Relaxed crystal structures

NaSr7 (Fm-3m), relaxed in r2SCAN:
{"group": "Fm-3m", "cell": {"a": 12.066}, "sites": [["Na", "4a", 0, 0, 0], ["Sr", "4b", 0.5, 0.5, 0.5], ["Sr", "24d", 0, 0.25, 0.25]]}

Sc3Mo4 (I4/mmm), relaxed in r2SCAN:
{"group": "I4/mmm", "cell": {"a": 3.213, "c": 25.438}, "sites": [["Sc", "2a", 0, 0, 0], ["Sc", "4e", 0, 0, 0.302], ["Mo", "4e", 0, 0, 0.1279], ["Mo", "4e", 0, 0, 0.4253]]}

Sc3Mo4 (R-3m), relaxed in r2SCAN:
{"group": "R-3m", "cell": {"a": 4.721, "c": 19.873}, "sites": [["Sc", "3a", 0, 0, 0], ["Sc", "6c", 0, 0, 0.4223], ["Mo", "6c", 0, 0, 0.1546], ["Mo", "6c", 0, 0, 0.2765]]}

IrPt4 (R-3m), relaxed in r2SCAN:
{"group": "R-3m", "cell": {"a": 2.784, "c": 33.913}, "sites": [["Ir", "3a", 0, 0, 0], ["Pt", "6c", 0, 0, 0.2007], ["Pt", "6c", 0, 0, 0.3982]]}

SrSb3 (C2/m), relaxed in r2SCAN:
{"group": "C2/m", "cell": {"a": 10.343, "b": 8.534, "c": 6.449, "beta": 111.93}, "sites": [["Sr", "4i", 0.1628, 0, 0.322], ["Sb", "4i", 0.4803, 0, 0.769], ["Sb", "8j", 0.1384, 0.2221, 0.7897]]}

Sc3Mo4 (I4/mmm), relaxed in PBEsol:
{"group": "I4/mmm", "cell": {"a": 3.173, "c": 25.158}, "sites": [["Sc", "2a", 0, 0, 0], ["Sc", "4e", 0, 0, 0.3017], ["Mo", "4e", 0, 0, 0.1283], ["Mo", "4e", 0, 0, 0.4257]]}
